Relaxed structures: P63/mmc V2AlC(10-10) on P-3m1 Ta2C(10-10)

2 cells of V2AlC(10-10) on 5 of Ta2C(10-10), with [1-210] along [1-21-3]; the film is strained by +2.7% and −1.1% in the plane and +0.1% along its normal. The learned potential PET-MAD placed the film on the substrate, for up to three pairs of terminations. DFT then relaxed up to 6 Å on each side of the interface, with the rest of the substrate held and the rest of the film rigid, and the same atoms of each slab alone.

The interface (20 Al, 45 C, 50 Ta and 40 V atoms), relaxed in r2SCAN+rVV10:
155
Lattice="3.1026 4.9352 0 -12.4105 4.9352 0 0 0 40.32" pbc="T T F"
C -10.861 4.803 7.291
C -7.758 4.803 7.291
C -4.655 4.803 7.291
C -1.553 4.803 7.291
C 1.55 4.803 7.291
Ta -9.31 3.725 8.005
Ta -6.207 3.725 8.005
Ta -3.105 3.725 8.005
Ta -0.002 3.725 8.005
Ta -9.31 8.661 8.005
Ta -1.554 1.2 8.854
Ta -10.861 6.135 8.854
Ta -7.759 6.135 8.854
Ta -4.656 6.135 8.854
Ta -1.554 6.135 8.854
C -9.309 4.919 9.789
C -6.207 4.919 9.789
C -3.104 4.919 9.789
C -0.001 4.919 9.789
C -9.309 9.854 9.789
Ta -7.759 3.669 10.738
Ta -4.656 3.669 10.738
Ta -1.554 3.669 10.738
Ta 1.549 3.669 10.738
Ta -7.759 8.604 10.738
Ta -3.104 1.255 11.583
Ta -0.001 1.255 11.583
Ta -9.309 6.19 11.583
Ta -6.206 6.19 11.583
Ta -3.104 6.19 11.583
C -10.859 4.935 12.487
C -7.757 4.935 12.487
C -4.654 4.935 12.487
C -1.551 4.935 12.487
C 1.551 4.935 12.487
Ta -6.205 3.683 13.383
Ta -3.103 3.683 13.383
Ta 0 3.683 13.383
Ta -9.308 8.618 13.383
Ta -6.205 8.618 13.383
Ta -1.551 1.252 14.279
Ta -10.859 6.187 14.279
Ta -7.757 6.187 14.279
Ta -4.654 6.187 14.279
Ta -1.551 6.187 14.279
C -9.292 4.894 15.115
C 3.075 4.914 15.143
C -6.18 4.927 15.156
C -3.098 4.955 15.215
C -0.021 4.959 15.215
Ta -7.765 8.631 16.049
Ta -7.695 3.683 16.073
Ta -4.638 3.717 16.146
Ta -1.57 3.737 16.181
Ta 1.488 3.718 16.178
Ta -0.083 1.331 16.835
Ta -9.287 6.245 16.8
Ta -6.126 6.197 16.913
Ta -3.172 1.295 17.049
Ta -3.08 6.231 17.042
C -10.834 5.016 17.673
C -7.679 4.948 17.757
C -4.65 4.981 17.949
C 1.463 5.065 17.91
C -1.58 4.992 18.029
Ta -9.25 3.815 18.628
Ta -9.314 8.929 18.698
Ta -3.14 3.726 18.874
Ta -7.844 6.548 19.13
Ta -10.868 6.568 19.077
Ta -6.191 3.94 19.166
Ta -0.122 3.841 19.318
Ta -4.543 6.4 19.634
Ta -1.72 1.32 19.725
Ta -1.571 6.255 19.862
Al -7.704 8.761 20.841
V 2.164 3.656 21.187
V -8.275 3.817 21.216
Al -9.323 6.129 21.156
V 0.587 1.241 21.296
V -6.733 6.205 21.291
C 0.298 3.201 21.619
C -6.434 4.293 21.627
C -1.243 0.683 21.743
C -4.924 6.816 21.743
V 0.177 5.004 22.417
V -3.227 7.435 22.416
V -1.348 2.579 22.5
V -4.806 4.948 22.511
Al -10.091 4.896 23.144
Al -8.458 7.523 23.089
Al -3.847 2.525 23.295
Al -2.303 4.99 23.301
V 1.328 2.553 23.476
V -7.469 4.971 23.489
V 2.817 5.04 23.479
V -5.859 7.425 23.5
C -0.452 1.972 24.228
C -7.226 3.08 24.224
C 1.084 4.435 24.217
C -5.692 5.543 24.237
V -2.118 1.315 25.082
V -5.59 3.729 25.086
V -0.556 3.787 25.08
V -4.026 6.205 25.084
Al -9.275 6.235 25.262
Al -7.735 8.681 25.316
V 0.552 1.306 25.874
V -8.251 3.748 25.88
Al -3.071 3.758 25.891
V 2.103 3.771 25.883
V -6.696 6.211 25.876
Al -1.521 6.227 25.897
C -1.135 0.674 26.742
C 0.417 3.141 26.742
C -6.564 4.374 26.74
C -5.012 6.842 26.74
V -1.289 2.524 27.58
Al -10.052 4.992 27.572
V -4.857 4.993 27.577
V 0.263 4.992 27.58
Al -8.501 7.459 27.572
V -3.305 7.46 27.577
Al -3.845 2.525 28.369
V 1.373 2.523 28.371
V -7.518 4.992 28.369
Al -2.294 4.992 28.369
V 2.924 4.991 28.371
V -5.967 7.459 28.369
C -0.319 1.899 29.207
C -7.377 3.15 29.205
C 1.232 4.366 29.207
C -5.826 5.617 29.205
V -2.051 1.303 30.047
V -5.643 3.747 30.039
V -0.5 3.77 30.047
V -4.092 6.215 30.039
Al -9.274 6.225 30.061
Al -7.723 8.693 30.061
Al -3.067 3.759 30.782
Al -1.516 6.226 30.782
V 0.586 1.327 30.853
V -8.276 3.717 30.857
V 2.138 3.794 30.853
V -6.724 6.185 30.857
C -1.008 0.633 31.793
C 0.544 3.1 31.793
C -6.679 4.411 31.794
C -5.128 6.878 31.794
V -1.261 2.543 32.3
V -4.875 4.972 32.297
V 0.291 5.011 32.3
V -3.324 7.439 32.297
Al -3.844 2.525 33.096
Al -2.292 4.993 33.096

The strained slab of P63/mmc V2AlC(10-10) alone (20 Al, 20 C and 40 V atoms), relaxed in r2SCAN+rVV10:
80
Lattice="3.1026 4.9352 0 -12.4105 4.9352 0 0 0 25.92" pbc="T T F"
Al -9.28 6.294 6.493
Al -7.728 8.761 6.494
V 0.6 1.322 7.368
V 2.151 3.789 7.368
V -8.299 3.863 7.367
V -6.748 6.33 7.367
C -1.221 0.771 7.861
C 0.331 3.238 7.861
C -6.479 4.413 7.86
C -4.928 6.881 7.86
V -1.266 2.545 8.801
V -6.434 2.639 8.8
V 0.285 5.012 8.801
V -4.882 5.106 8.8
Al -10.056 5.059 8.94
Al -8.505 7.526 8.94
Al -3.85 2.592 9.562
Al -2.299 5.06 9.562
V -0.215 0.128 9.658
V 1.337 2.595 9.658
V -7.487 5.056 9.657
V -5.936 7.523 9.657
C -0.391 1.988 10.482
C -7.31 3.196 10.48
C 1.16 4.455 10.482
C -5.759 5.663 10.48
V -2.083 1.359 11.311
V -5.618 3.825 11.31
V -0.532 3.826 11.311
Al -9.281 6.293 11.332
V -4.066 6.292 11.31
Al -7.73 8.761 11.332
V 0.573 1.358 12.112
V -8.275 3.825 12.109
Al -3.075 3.826 12.1
V 2.124 3.826 12.112
V -6.724 6.293 12.109
Al -1.524 6.294 12.1
C -1.137 0.742 12.961
C 0.414 3.209 12.961
C -6.566 4.442 12.959
C -5.015 6.91 12.959
V -6.411 2.593 13.796
V -1.291 2.592 13.799
Al -10.055 5.06 13.791
V -4.859 5.061 13.796
V 0.26 5.059 13.799
Al -8.504 7.527 13.791
V -0.181 0.124 14.59
Al -3.847 2.593 14.588
V 1.371 2.591 14.59
V -7.521 5.059 14.588
Al -2.296 5.06 14.588
V -5.97 7.527 14.588
C -0.322 1.966 15.426
C -7.38 3.218 15.424
C 1.229 4.434 15.426
C -5.828 5.685 15.424
V -2.054 1.371 16.266
V -5.646 3.815 16.258
V -0.503 3.838 16.266
Al -9.277 6.293 16.28
V -4.094 6.282 16.258
Al -7.725 8.761 16.28
Al -3.07 3.827 17.001
Al -1.518 6.294 17.001
V 0.584 1.394 17.072
V -8.278 3.785 17.076
V 2.135 3.862 17.072
V -6.727 6.253 17.076
C -1.01 0.701 18.012
C 0.541 3.168 18.012
C -6.682 4.479 18.013
C -5.13 6.946 18.013
V -6.429 2.572 18.516
V -1.263 2.611 18.519
V -4.878 5.039 18.516
V 0.288 5.078 18.519
Al -3.846 2.593 19.315
Al -2.295 5.06 19.315

The interface (20 Al, 45 C, 50 Ta and 40 V atoms), relaxed in r2SCAN+rVV10:
155
Lattice="3.1026 4.9352 0 -12.4105 4.9352 0 0 0 40.32" pbc="T T F"
Ta -9.311 3.715 7.39
Ta -6.208 3.715 7.39
Ta -3.106 3.715 7.39
Ta -0.003 3.715 7.39
Ta -9.311 8.65 7.39
Ta -1.551 1.321 8.209
Ta -10.859 6.256 8.209
Ta -7.757 6.256 8.209
Ta -4.654 6.256 8.209
Ta -1.551 6.256 8.209
C -0.001 0.042 9.084
C -9.309 4.978 9.084
C -6.206 4.978 9.084
C -3.103 4.978 9.084
C -0.001 4.977 9.084
Ta -7.756 3.701 9.949
Ta -4.654 3.701 9.949
Ta -1.551 3.701 9.949
Ta 1.552 3.701 9.949
Ta -7.756 8.636 9.949
Ta -3.101 1.25 10.895
Ta 0.001 1.249 10.895
Ta -9.306 6.185 10.895
Ta -6.204 6.185 10.895
Ta -3.101 6.185 10.895
C -10.858 4.938 11.762
C -7.755 4.938 11.762
C -4.652 4.938 11.762
C -1.55 4.938 11.762
C 1.553 4.938 11.762
Ta -6.205 3.683 12.664
Ta -3.103 3.683 12.664
Ta 0 3.683 12.664
Ta -9.308 8.618 12.664
Ta -6.205 8.618 12.664
Ta -1.551 1.252 13.559
Ta -10.859 6.187 13.559
Ta -7.757 6.187 13.559
Ta -4.654 6.187 13.559
Ta -1.551 6.187 13.559
C 0 0 14.455
C -9.308 4.935 14.455
C -6.205 4.935 14.455
C -3.103 4.935 14.455
C 0 4.935 14.455
Ta -7.755 3.68 15.319
Ta -4.631 3.682 15.351
Ta -1.541 3.695 15.404
Ta 1.531 3.707 15.41
Ta -7.771 8.633 15.361
Ta -0.043 1.29 16.235
Ta -9.319 6.222 16.172
Ta -6.177 6.197 16.173
Ta -3.127 1.261 16.321
Ta -3.062 6.177 16.273
C -7.75 4.94 17.036
C -4.632 4.91 17.109
C -10.874 4.985 17.108
C 1.529 4.954 17.222
C -1.558 4.957 17.265
Ta -6.22 3.717 18.003
Ta -9.306 3.755 17.994
Ta -9.305 8.691 18.097
Ta -3.128 3.725 18.156
Ta -0.033 3.783 18.247
Ta -7.743 6.319 18.687
Ta -10.842 6.285 18.794
Ta -4.686 6.271 18.78
Ta -1.506 1.196 19.026
Ta -1.545 6.218 19.232
C -9.238 5.091 19.653
C -6.256 5.077 19.659
C -12.258 5.11 19.813
C 0.024 5.11 19.87
C -3.265 4.958 19.976
Al -7.779 3.878 20.372
V -7.655 9.091 20.641
V -4.961 3.96 20.683
Al -6.288 6.704 20.888
V -8.886 6.438 21.158
V -3.643 6.596 21.221
C -4.842 2.126 21.544
C -3.207 4.567 21.459
C -10.662 5.97 21.772
C -9.081 8.321 21.802
V -3.263 2.814 22.515
V -1.632 5.273 22.488
V -12.227 5.213 22.554
V 1.732 2.779 22.664
Al -7.008 5.174 22.823
Al -5.323 7.819 22.921
V -5.831 2.776 23.34
V -4.337 5.249 23.282
Al -0.769 2.769 23.372
V -9.582 5.258 23.421
Al 0.809 5.264 23.373
V -7.97 7.713 23.417
C -4.16 3.393 24.195
C -11.265 4.633 24.237
C -2.617 5.858 24.158
C -9.689 7.102 24.259
V -2.497 4.036 25.039
V -11.395 6.473 25.092
Al -6.156 6.458 25.123
V -0.943 6.485 25.053
V -9.833 8.952 25.089
Al -7.688 4.032 25.18
V -5.121 4.008 25.846
V -3.586 6.481 25.822
Al -1.515 1.553 25.869
Al 0.037 4.015 25.855
V -8.715 6.476 25.871
V -7.17 8.944 25.881
C -4.992 2.162 26.713
C -3.441 4.63 26.713
C -10.422 5.864 26.715
C -8.871 8.332 26.715
Al -6.929 5.247 27.545
Al -5.378 7.715 27.545
V -3.285 2.78 27.55
V -12.128 5.247 27.553
V -1.734 5.248 27.55
V -10.576 7.715 27.553
V -5.947 2.779 28.342
Al -0.722 2.78 28.342
V -9.466 5.246 28.345
V -4.396 5.247 28.342
Al 0.829 5.248 28.342
V -7.915 7.714 28.345
C -4.254 3.405 29.178
C -11.158 4.622 29.18
C -2.703 5.872 29.178
C -9.607 7.089 29.18
Al -7.703 4.013 30.034
V -2.52 4.002 30.012
V -11.339 6.493 30.02
Al -6.151 6.481 30.034
V -0.969 6.47 30.012
V -9.788 8.961 30.02
Al -1.495 1.546 30.755
V -5.153 3.973 30.83
Al 0.056 4.014 30.755
V -3.602 6.44 30.83
V -8.701 6.517 30.826
V -7.15 8.985 30.826
C -5.108 2.199 31.767
C -3.556 4.666 31.767
C -10.295 5.823 31.766
C -8.744 8.291 31.766
V -3.303 2.759 32.27
V -1.752 5.227 32.27
V -12.099 5.266 32.273
V -10.548 7.734 32.273
Al -0.721 2.78 33.069
Al 0.831 5.248 33.069

The interface (20 Al, 45 C, 50 Ta and 40 V atoms), relaxed in r2SCAN+rVV10:
155
Lattice="3.1026 4.9352 0 -12.4105 4.9352 0 0 0 40.32" pbc="T T F"
Ta -1.549 1.325 7.23
Ta -10.857 6.26 7.23
Ta -7.754 6.26 7.23
Ta -4.651 6.26 7.23
Ta -1.549 6.26 7.23
C 0.001 0.079 7.81
C -9.307 5.014 7.81
C -6.204 5.014 7.81
C -3.101 5.014 7.81
C 0.001 5.014 7.81
Ta -7.758 3.771 8.711
Ta -4.655 3.771 8.711
Ta -1.553 3.771 8.711
Ta 1.55 3.771 8.711
Ta -7.758 8.706 8.711
Ta -3.104 1.305 9.742
Ta -0.002 1.305 9.742
Ta -9.31 6.24 9.742
Ta -6.207 6.24 9.742
Ta -3.104 6.24 9.742
C -10.86 4.931 10.554
C -7.757 4.931 10.554
C -4.655 4.931 10.554
C -1.552 4.931 10.554
C 1.551 4.931 10.554
Ta -6.207 3.688 11.442
Ta -3.104 3.688 11.442
Ta -0.002 3.688 11.442
Ta -9.31 8.623 11.442
Ta -6.207 8.623 11.442
Ta -1.551 1.252 12.369
Ta -10.859 6.187 12.369
Ta -7.757 6.187 12.369
Ta -4.654 6.187 12.369
Ta -1.551 6.187 12.369
C 0 0 13.264
C -9.308 4.935 13.264
C -6.205 4.935 13.264
C -3.103 4.935 13.264
C 0 4.935 13.264
Ta -7.757 3.683 14.16
Ta -4.654 3.683 14.16
Ta -1.551 3.683 14.16
Ta 1.551 3.683 14.16
Ta -7.757 8.618 14.16
Ta -3.123 1.253 15.105
Ta -0.014 1.258 15.076
Ta -9.28 6.186 15.056
Ta -6.175 6.159 15.078
Ta -3.104 6.165 15.108
C -10.853 4.942 15.915
C -7.725 4.905 15.942
C -4.636 4.897 16.006
C -1.571 4.929 16.02
C 1.524 4.965 15.976
Ta -6.199 8.569 16.735
Ta -0.01 3.671 16.845
Ta -9.33 8.62 16.772
Ta -6.175 3.616 16.857
Ta -3.094 3.624 16.925
Ta -10.811 6.15 17.706
Ta -7.66 6.107 17.769
Ta -1.588 1.258 17.862
Ta -4.618 6.055 17.866
Ta -1.605 6.112 17.888
C -9.315 4.87 18.517
C -0.004 0.041 18.609
C -0.047 4.959 18.729
C -6.203 4.859 18.761
C -3.083 4.851 18.833
Ta -7.85 8.503 19.23
Ta -7.889 3.546 19.309
Ta 1.512 3.639 19.349
Ta -4.692 3.749 19.698
Ta -1.437 3.723 19.697
Al -9.126 6.118 20.181
V 0.27 1.255 20.299
V -5.976 5.939 20.807
C 0.433 3.156 21.166
V -9.651 8.383 21.574
Al -7.029 8.878 21.561
V -7.554 3.737 21.663
C -5.604 4.11 21.737
C -4.247 6.634 21.746
C -0.457 0.466 21.932
V -4.039 4.856 22.61
V -5.648 2.261 22.652
V -0.471 2.257 22.704
V 0.965 4.613 22.664
Al -7.832 6.784 22.711
Al -3.042 2.257 23.403
Al -1.528 4.747 23.511
V -11.828 4.73 23.597
V -6.588 4.681 23.586
Al -9.169 4.756 23.568
V -5.191 7.17 23.603
V -10.202 7.186 23.746
C 0.418 1.652 24.388
C -6.486 2.819 24.373
C 1.953 4.128 24.404
C -4.877 5.305 24.375
V -4.782 3.466 25.224
V 0.273 3.485 25.238
V -3.237 5.951 25.248
V -1.263 1.016 25.25
Al -6.98 8.288 25.41
Al -8.367 6.068 25.471
V -7.461 3.492 26.014
Al -2.259 3.477 26.04
V -11.009 5.949 26.047
Al -0.698 5.953 26.039
V -5.849 5.915 26.063
V -9.491 8.435 26.082
C -0.312 0.396 26.907
C 1.239 2.864 26.907
C -5.741 4.097 26.905
C -4.19 6.564 26.905
V -5.586 2.248 27.742
V -0.466 2.247 27.746
Al -9.23 4.715 27.738
V -4.034 4.715 27.742
V 1.085 4.714 27.746
Al -7.679 7.182 27.738
Al -3.022 2.248 28.534
V -11.766 4.714 28.537
V -6.696 4.714 28.535
Al -1.471 4.715 28.534
V -10.215 7.181 28.537
V -5.145 7.182 28.535
C 0.503 1.621 29.372
C -6.555 2.872 29.37
C 2.054 4.089 29.372
C -5.003 5.34 29.37
V -1.229 1.025 30.212
V -4.821 3.47 30.204
V 0.322 3.493 30.212
Al -8.452 5.948 30.226
V -3.269 5.937 30.204
Al -6.9 8.415 30.226
Al -2.245 3.481 30.948
Al -0.693 5.949 30.948
V -7.453 3.44 31.022
V -5.902 5.908 31.022
V -11.002 5.984 31.018
V -9.451 8.452 31.018
C -0.185 0.355 31.958
C 1.366 2.823 31.958
C -5.857 4.134 31.959
C -4.305 6.601 31.959
V -0.438 2.266 32.465
V -4.053 4.694 32.462
V 1.113 4.733 32.465
V -2.501 7.162 32.462
Al -3.021 2.248 33.261
Al -1.47 4.715 33.261
